Relaxed point defects in ZnHfO3 (R-3c)

Each is one defect in a periodic cell, named by the atoms that it adds and removes. Nearby atoms may have rearranged, and its site needn't be the most stable one. Unless it was free, the lattice is the bulk crystal's, which may come from another functional.

One interstitial H atom (HHf8O24Zn8), relaxed in r2SCAN with the lattice free:
41
Lattice="5.3273 3.0541 -4.8642 -0.0387 6.1754 4.8644 5.2905 -3.0774 4.8091" pbc="T T T"
Hf 7.857 1.543 -2.425
Hf 2.725 1.627 -2.398
O 7.196 3.002 -1.165
O 4.331 1.451 -1.116
O 4.401 4.913 -1.084
Zn 5.263 3.155 -0.683
Hf 10.568 0.062 -0.052
Zn 5.414 6.105 0.483
Zn 2.752 1.515 0.85
O 3.663 3.235 1.042
O 6.306 7.801 1.027
O 3.603 -0.232 1.12
Zn 7.896 1.57 1.136
O 6.269 4.395 1.106
O 8.922 -0.091 1.16
O 5.961 1.469 1.224
O 0.818 1.558 1.185
O 8.909 3.217 1.256
O 3.52 6.087 1.369
H 3.797 5.522 2.142
Hf 0.096 3.057 2.34
Hf 5.244 3.131 2.421
Zn 5.292 -0.003 2.969
Zn 8.034 4.621 3.034
O 4.351 -1.667 3.49
O 7.215 0.07 3.538
O 4.338 1.637 3.525
O 4.412 4.683 3.517
O 9.943 4.664 3.533
O 6.983 3.04 3.573
O 6.98 6.228 3.576
O 1.667 6.4 3.647
O 1.66 2.98 3.737
Zn 2.526 4.702 4.204
Hf 7.812 1.582 4.734
Hf 5.336 6.092 4.747
Hf 2.747 1.517 4.768
O 6.269 1.485 6.058
O 3.314 3.02 6.123
O 6.207 4.789 6.124
Zn 5.254 3.107 6.562

One O vacancy (Hf16O47Zn16), relaxed in r2SCAN:
79
Lattice="5.3206 9.2156 0 0 -18.4311 0 0 6.1437 -9.629" pbc="T T T"
Hf 2.697 1.578 -9.578
Hf 5.199 6.155 -9.552
Zn 2.627 -1.592 -8.988
Zn 5.208 12.296 -8.942
O 3.558 -3.29 -8.595
O 0.969 -4.43 -8.452
O 0.717 -1.447 -8.494
O 3.601 0.051 -8.499
O 0.957 1.494 -8.462
O 0.974 4.657 -8.456
O 0.743 -10.792 -8.425
O 0.969 -7.859 -8.363
O 3.328 -6.164 -8.385
O 3.54 3.063 -8.43
O 3.594 6.072 -8.274
O 3.577 9.415 -8.312
Zn 0.153 -6.14 -7.999
Zn 2.627 7.739 -7.802
Hf 0.083 0.077 -7.257
Hf 2.649 4.47 -7.329
Hf 2.737 -4.519 -7.16
Hf 5.195 -0.072 -7.205
Zn 2.674 -7.701 -6.592
O 1.758 -9.423 -6.15
O 1.608 -6.06 -6.188
O 4.309 7.837 -6.059
Zn 0.502 -12.287 -6.018
O 4.395 -4.601 -6.008
O 1.827 -3.072 -6.018
O 4.395 -1.543 -6.028
O 4.558 1.512 -6.039
O 4.309 4.451 -5.977
Zn 5.222 6.144 -6.018
O 4.558 10.776 -5.997
O 1.758 3.279 -5.886
O 1.608 -0.083 -5.848
Zn 2.674 1.557 -5.444
Hf 2.737 -1.625 -4.876
Hf 0.083 -6.221 -4.78
Hf 5.195 -6.072 -4.832
Hf 2.649 -10.613 -4.707
Zn 2.627 4.548 -4.234
Zn 0.153 -0.004 -4.038
O 3.594 6.215 -3.763
O 3.328 0.021 -3.651
O 0.969 1.716 -3.673
O 3.577 2.872 -3.724
O 0.743 -13.783 -3.611
O 0.974 -10.801 -3.581
O 3.54 -9.207 -3.607
O 0.957 -7.637 -3.575
O 0.969 -1.714 -3.584
O 3.601 -6.195 -3.537
O 0.717 -4.697 -3.543
O 3.558 -2.854 -3.441
Zn 5.208 -0.009 -3.094
Zn 2.627 -4.551 -3.049
Hf 2.697 -7.722 -2.459
Hf 5.199 6.132 -2.484
Hf 0.128 -12.281 -2.385
Hf 2.599 1.582 -2.377
Zn 2.649 -1.608 -1.778
O 4.334 -4.455 -1.26
O 1.714 -3.287 -1.302
O 4.591 -1.37 -1.347
O 1.715 0.058 -1.291
O 4.386 1.427 -1.29
Zn 0.064 -6.144 -1.204
O 1.987 -6.144 -1.204
Zn 5.234 -6.144 -1.204
O 1.833 3.072 -1.204
O 1.715 -12.345 -1.116
O 1.714 -9.001 -1.105
O 4.334 -7.832 -1.147
O 4.386 4.716 -1.117
O 4.591 7.514 -1.06
Zn 2.649 -10.679 -0.629
Hf 2.599 -13.869 -0.031
Hf 0.128 -0.007 -0.022

One O vacancy (Hf16O47Zn16, charge +2), loosely relaxed in r2SCAN:
79
Lattice="-5.3206 -9.2156 0 -10.6412 0 0 -5.3206 -3.0719 -9.629" pbc="T T T"
Hf -15.86 -3.172 -9.557
Zn -13.321 -10.806 -8.969
O -12.209 -9.178 -8.655
O -15.262 -10.62 -8.559
O -7.084 -3.301 -8.591
O -14.971 -7.78 -8.497
O -12.356 -6.258 -8.479
O -9.859 -10.837 -8.411
O -17.613 -8.994 -8.413
O -9.581 -7.908 -8.352
Zn -10.397 -6.186 -8.377
O -7.33 -6.119 -8.427
O -14.965 -4.599 -8.391
O -9.719 -4.401 -8.422
O -12.376 -3.187 -8.269
Zn -18.582 -10.649 -8.036
Zn -16.061 -6.189 -8.007
Hf -13.195 -4.879 -7.434
Hf -10.735 -9.329 -7.228
Hf -15.851 -9.185 -7.196
Hf -7.994 -4.521 -7.168
Zn -8.034 -7.709 -6.658
O -8.847 -9.508 -6.172
O -16.705 -7.526 -6.208
O -9.034 -6.047 -6.19
O -16.973 -10.609 -6.116
O -6.303 -4.719 -6.052
Zn -10.757 -3.121 -6.093
O -8.827 -3.017 -6.054
O -14.23 -9.226 -6
O -14.25 -5.898 -5.97
O -11.615 -10.643 -5.935
O -11.342 -7.819 -5.941
O -11.755 -4.761 -5.935
Zn -13.278 -7.584 -5.445
Zn -5.597 -3.097 -5.201
Hf -13.448 -10.714 -4.876
Hf -10.528 -6.195 -4.81
Hf -5.446 -6.175 -4.771
Hf -7.816 -10.491 -4.661
Zn -13.275 -4.679 -4.185
Zn -10.751 -9.251 -3.967
O -4.589 -4.407 -3.859
O -12.394 -6.383 -3.774
O -12.358 -2.966 -3.791
O -4.354 -1.697 -3.826
O -9.66 -7.656 -3.664
O -14.975 -7.492 -3.668
O -9.918 -4.634 -3.668
O -12.654 -9.227 -3.575
O -7.089 -9.118 -3.554
O -6.989 -2.865 -3.625
O -7.06 -6.194 -3.549
O -9.664 -1.667 -3.536
Zn -8.01 -4.507 -3.191
Zn -15.833 -9.157 -2.969
Hf -8.034 -7.656 -2.423
Hf -10.738 -3.149 -2.446
Hf -13.287 -7.575 -2.348
Hf -5.207 -3.036 -2.323
Zn -7.984 -1.536 -1.841
O -14.354 -9.118 -1.354
O -8.837 -3.311 -1.436
O -6.241 -4.463 -1.294
O -6.076 -1.492 -1.283
O -6.283 -7.912 -1.202
O -8.694 -6.164 -1.173
O -14.132 -6.095 -1.218
O -11.59 -4.544 -1.224
O -11.333 -1.569 -1.248
O -8.939 -9.007 -1.094
O -11.672 -7.756 -1.141
O -3.61 -3.085 -1.105
Zn -5.413 -6.205 -0.9
Zn -10.614 -6.166 -0.681
Zn -2.578 -1.435 -0.675
Hf -13.273 -4.616 -0.095
Hf -7.97 -4.58 -0.058
Hf -10.752 -9.221 -0.03

One O vacancy (Hf16O47Zn16, charge +2), loosely relaxed in HSE06:
79
Lattice="-5.3206 -9.2156 0 -10.6412 0 0 -5.3206 -3.0719 -9.629" pbc="T T T"
Hf -15.863 -3.17 -9.557
Zn -13.325 -10.805 -8.969
O -15.27 -10.622 -8.556
O -12.205 -9.174 -8.648
O -7.083 -3.307 -8.591
O -14.968 -7.787 -8.502
O -12.363 -6.262 -8.48
O -9.867 -10.841 -8.404
O -17.61 -8.984 -8.416
O -9.579 -7.912 -8.353
Zn -10.398 -6.186 -8.365
O -7.334 -6.12 -8.426
O -14.957 -4.589 -8.391
O -9.718 -4.396 -8.425
O -12.377 -3.192 -8.267
Zn -18.581 -10.643 -8.044
Zn -16.058 -6.188 -8.009
Hf -13.19 -4.884 -7.437
Hf -10.728 -9.326 -7.225
Hf -15.855 -9.183 -7.203
Hf -7.999 -4.526 -7.171
Zn -8.035 -7.71 -6.659
O -8.845 -9.52 -6.168
O -16.698 -7.522 -6.21
O -9.041 -6.043 -6.188
O -16.977 -10.607 -6.115
O -6.31 -4.724 -6.056
Zn -10.758 -3.124 -6.093
O -8.82 -3.017 -6.053
O -14.239 -9.237 -6.002
O -14.246 -5.889 -5.972
O -11.616 -10.636 -5.935
O -11.34 -7.82 -5.947
O -11.759 -4.768 -5.938
Zn -13.281 -7.587 -5.445
Zn -5.604 -3.099 -5.198
Hf -13.444 -10.711 -4.872
Hf -10.533 -6.201 -4.812
Hf -5.439 -6.168 -4.775
Hf -7.814 -10.488 -4.657
Zn -13.273 -4.68 -4.178
Zn -10.752 -9.249 -3.967
O -4.593 -4.406 -3.858
O -12.393 -6.39 -3.773
O -12.352 -2.956 -3.793
O -4.348 -1.699 -3.831
O -9.655 -7.649 -3.661
O -14.974 -7.478 -3.667
O -9.924 -4.639 -3.668
O -12.659 -9.228 -3.571
O -7.095 -9.113 -3.555
O -7.054 -6.2 -3.551
O -6.988 -2.857 -3.623
O -9.661 -1.668 -3.538
Zn -8.008 -4.505 -3.193
Zn -15.83 -9.151 -2.966
Hf -8.033 -7.655 -2.42
Hf -10.734 -3.146 -2.45
Hf -13.291 -7.578 -2.349
Hf -5.209 -3.033 -2.328
Zn -7.986 -1.54 -1.839
O -14.356 -9.114 -1.35
O -8.841 -3.323 -1.433
O -6.242 -4.461 -1.295
O -11.328 -1.565 -1.253
O -6.07 -1.49 -1.282
O -6.287 -7.917 -1.201
O -8.687 -6.163 -1.174
O -14.124 -6.093 -1.219
O -11.593 -4.537 -1.225
O -8.942 -9.002 -1.092
O -11.678 -7.766 -1.142
O -3.612 -3.093 -1.112
Zn -5.411 -6.206 -0.896
Zn -10.615 -6.168 -0.685
Zn -2.579 -1.436 -0.675
Hf -13.275 -4.614 -0.091
Hf -7.967 -4.586 -0.058
Hf -10.75 -9.219 -0.028

One O vacancy (Hf16O47Zn16), loosely relaxed in HSE06:
79
Lattice="-5.3206 -9.2156 0 -10.6412 0 0 -5.3206 -3.0719 -9.629" pbc="T T T"
Hf -16.05 -12.2 -9.571
Hf -13.387 -7.615 -9.612
Zn -13.253 -10.823 -8.974
Zn -10.523 -6.204 -8.944
O -12.325 -9.109 -8.559
O -7.093 -3.36 -8.579
O -9.984 -10.772 -8.451
O -15.173 -10.695 -8.473
O -9.705 -7.937 -8.477
O -12.463 -6.132 -8.496
O -9.646 -4.466 -8.549
O -14.981 -7.728 -8.37
O -14.962 -4.504 -8.384
O -17.698 -9.065 -8.288
O -7.329 -6.25 -8.332
O -12.345 -3.127 -8.337
Zn -16.038 -6.099 -7.881
Zn -18.725 -10.741 -7.772
Hf -13.176 -4.711 -7.351
Hf -15.871 -9.231 -7.271
Hf -10.773 -9.232 -7.187
Hf -8.043 -4.561 -7.171
Zn -7.925 -7.688 -6.597
O -6.208 -4.742 -6.172
Zn -4.832 -3.071 -6.167
O -11.591 -10.738 -6.065
O -8.915 -9.382 -6.141
O -16.627 -7.588 -6.089
O -8.966 -6.073 -6.08
O -16.968 -10.541 -5.998
O -11.458 -7.74 -5.986
O -14.223 -5.89 -5.963
O -8.782 -3.127 -5.97
O -14.342 -9.355 -5.861
O -11.691 -4.713 -5.885
Zn -13.378 -7.64 -5.472
Zn -10.708 -3.012 -5.5
Hf -10.578 -6.24 -4.882
Hf -7.878 -1.633 -4.878
Hf -5.422 -6.048 -4.782
Hf -8.021 -10.565 -4.688
Zn -13.254 -4.664 -4.22
Zn -15.825 -9.257 -4.102
O -14.948 -7.53 -3.766
O -12.34 -2.931 -3.775
O -7.131 -9.116 -3.658
O -12.379 -6.388 -3.688
O -4.534 -4.547 -3.665
O -9.739 -1.815 -3.712
O -12.663 -9.306 -3.558
O -7.027 -6.166 -3.572
O -10.019 -4.709 -3.553
O -9.713 -7.522 -3.494
O -7.043 -2.901 -3.466
O -4.327 -1.568 -3.532
Zn -8.091 -4.552 -3.122
Zn -10.737 -9.183 -3.046
Hf -7.881 -7.662 -2.428
Hf -13.419 -7.646 -2.363
Hf -5.205 -3.102 -2.423
Hf -10.777 -3.045 -2.37
Zn -10.596 -6.164 -1.791
Zn -7.919 -1.563 -1.755
O -8.922 -3.247 -1.369
O -14.306 -9.169 -1.296
O -11.584 -7.843 -1.35
O -8.656 -6.049 -1.287
O -11.626 -4.557 -1.259
O -5.988 -1.433 -1.276
O -14.101 -6.177 -1.175
O -11.445 -1.581 -1.182
O -8.932 -8.946 -1.142
O -6.346 -7.799 -1.072
O -6.234 -4.372 -1.123
O -3.668 -3.178 -1.035
Zn -5.37 -6.116 -0.629
Zn -2.717 -1.454 -0.637
Hf -13.224 -4.707 -0.039
Hf -10.556 -0.086 -0.016
